Relaxed structures: Pnma SrCaSn(001) on P63mc BeO(10-10)

1 cell of SrCaSn(001) on 4 of BeO(10-10), with [010] along [1-210]; the film is strained by +4.6% and +3.8% in the plane and −3.5% along its normal. The learned potential PET-MAD placed the film on the substrate, for up to three pairs of terminations. DFT then relaxed up to 6 Å on each side of the interface, with the rest of the substrate held and the rest of the film rigid, and the same atoms of each slab alone.

The interface (56 Be, 10 Ca, 56 O, 10 Sn and 10 Sr atoms), relaxed in r2SCAN+rVV10:
142
Lattice="5.3774 0 0 0 8.7324 0 0 0 51.2" pbc="T T F"
O 2.688 2.743 6.649
O 5.376 2.743 6.649
O 2.688 7.109 6.649
O 5.376 7.109 6.649
Be 2.687 4.226 6.871
Be 5.376 4.226 6.871
Be 2.687 8.592 6.871
Be 5.376 8.592 6.871
O 1.342 0.538 7.348
O 4.031 0.538 7.348
Be 1.344 2.197 7.283
Be 4.032 2.197 7.283
O 1.342 4.905 7.348
O 4.031 4.905 7.348
Be 1.344 6.563 7.283
Be 4.032 6.563 7.283
O 1.343 2.722 8.941
O 4.032 2.722 8.941
O 1.343 7.088 8.941
O 4.032 7.088 8.941
Be 1.344 4.351 8.972
Be 4.033 4.351 8.972
Be 1.344 8.717 8.972
Be 4.033 8.717 8.972
O 0 0.537 9.699
O 2.689 0.537 9.699
Be 0 2.193 9.693
Be 2.688 2.193 9.693
O 0 4.903 9.699
O 2.689 4.903 9.699
Be 0 6.559 9.693
Be 2.688 6.559 9.693
Be 0 0 11.254
Be 2.689 0 11.254
O 0 2.716 11.254
O 2.689 2.716 11.254
Be 0 4.366 11.254
Be 2.689 4.366 11.254
O 0 7.082 11.254
O 2.689 7.082 11.254
O 1.344 0.533 12.03
O 4.033 0.533 12.03
Be 1.344 2.183 12.03
Be 4.033 2.183 12.03
O 1.344 4.899 12.03
O 4.033 4.899 12.03
Be 1.344 6.549 12.03
Be 4.033 6.549 12.03
Be 1.344 0 13.582
Be 4.033 0 13.582
O 1.344 2.716 13.582
O 4.033 2.716 13.582
Be 1.344 4.366 13.582
Be 4.033 4.366 13.582
O 1.344 7.082 13.582
O 4.033 7.082 13.582
O 0 0.533 14.358
O 2.689 0.533 14.358
Be 0 2.183 14.358
Be 2.689 2.183 14.358
O 0 4.899 14.358
O 2.689 4.899 14.358
Be 0 6.549 14.358
Be 2.689 6.549 14.358
Be 0 0 15.911
Be 2.689 0 15.911
O 0 2.716 15.911
O 2.689 2.716 15.911
Be 0 4.366 15.911
Be 2.689 4.366 15.911
O 0 7.082 15.911
O 2.689 7.082 15.911
O 1.344 0.533 16.687
O 4.033 0.533 16.687
Be 1.344 2.183 16.687
Be 4.033 2.183 16.687
O 1.344 4.899 16.687
O 4.033 4.899 16.687
Be 1.344 6.549 16.687
Be 4.033 6.549 16.687
Be 1.337 0.024 18.249
Be 4.041 0.025 18.249
Be 1.35 4.353 18.241
Be 4.027 4.353 18.241
O 1.344 7.086 18.235
O 4.033 7.086 18.235
O 1.337 2.713 18.256
O 4.041 2.713 18.256
Be 0 6.538 18.948
Be 2.689 6.525 18.943
O 0 0.538 19.028
O 2.689 0.537 18.99
Be 2.689 2.188 19.027
O 0 4.895 18.987
O 2.688 4.904 19.003
Be 0 2.171 19.068
O 0 7.101 20.545
Be 2.688 0.055 20.554
O 2.689 2.712 20.574
Be 0 4.338 20.561
O 2.689 7.098 20.575
Be 0 0.045 20.674
O 0 2.702 20.698
Be 2.689 4.34 20.672
Be 1.336 6.446 21.027
Be 4.042 6.445 21.027
O 1.376 0.51 21.34
O 4 0.51 21.339
O 1.319 4.957 21.275
O 4.058 4.957 21.275
Be 1.403 2.096 21.416
Be 3.974 2.097 21.416
Sr 0.001 4.727 23.43
Ca 2.688 8.55 23.364
Sn 2.69 2.772 23.923
Ca 0.001 1.779 25.193
Sn 0.001 7.402 25.271
Sr 2.691 5.083 26.271
Sr 2.69 0.605 27.304
Sn 0.001 3.114 28.116
Ca 0.002 6.412 28.36
Ca 2.689 3.794 29.745
Sn 2.69 7.097 29.991
Sr 0 0.899 30.748
Sr 0.003 5.263 31.989
Sn 2.693 2.727 32.749
Ca 2.692 8.161 32.994
Ca 0.005 2.046 34.383
Sn 0.003 7.475 34.625
Sr 2.694 4.942 35.386
Sr 2.69 0.576 36.627
Sn 0.001 3.114 37.387
Ca 0.002 6.412 37.631
Ca 2.689 3.794 39.015
Sn 2.69 7.097 39.262
Sr 0.002 0.851 40.014
Sr 0.002 5.222 41.224
Sn 2.691 2.794 42.135
Ca 2.692 8.268 42.285
Ca 0.002 1.785 43.746
Sn 0.002 7.351 43.755
Sr 2.691 5.394 44.437

The strained slab of Pnma SrCaSn(001) alone (10 Ca, 10 Sn and 10 Sr atoms), relaxed in r2SCAN+rVV10:
30
Lattice="5.3774 0 0 0 8.7324 0 0 0 34.56" pbc="T T F"
Sr 0.004 4.79 6.537
Sn 2.693 2.841 7.222
Ca 2.687 8.403 7.217
Ca 0.003 1.917 8.689
Sn 0 7.396 8.823
Sr 2.693 4.985 9.741
Sr 2.693 0.631 10.95
Sn 0.004 3.107 11.702
Ca 0.005 6.406 11.947
Ca 2.693 3.787 13.331
Sn 2.693 7.091 13.577
Sr 0.003 0.893 14.334
Sr 0.006 5.257 15.575
Sn 2.697 2.721 16.335
Ca 2.695 8.154 16.58
Ca 0.008 2.04 17.969
Sn 0.006 7.469 18.212
Sr 2.697 4.935 18.972
Sr 2.693 0.569 20.213
Sn 0.004 3.107 20.973
Ca 0.005 6.406 21.218
Ca 2.693 3.787 22.602
Sn 2.693 7.091 22.848
Sr 0.005 0.844 23.601
Sr 0.005 5.215 24.81
Sn 2.694 2.787 25.722
Ca 2.695 8.261 25.871
Ca 0.005 1.779 27.333
Sn 0.005 7.344 27.342
Sr 2.694 5.388 28.023
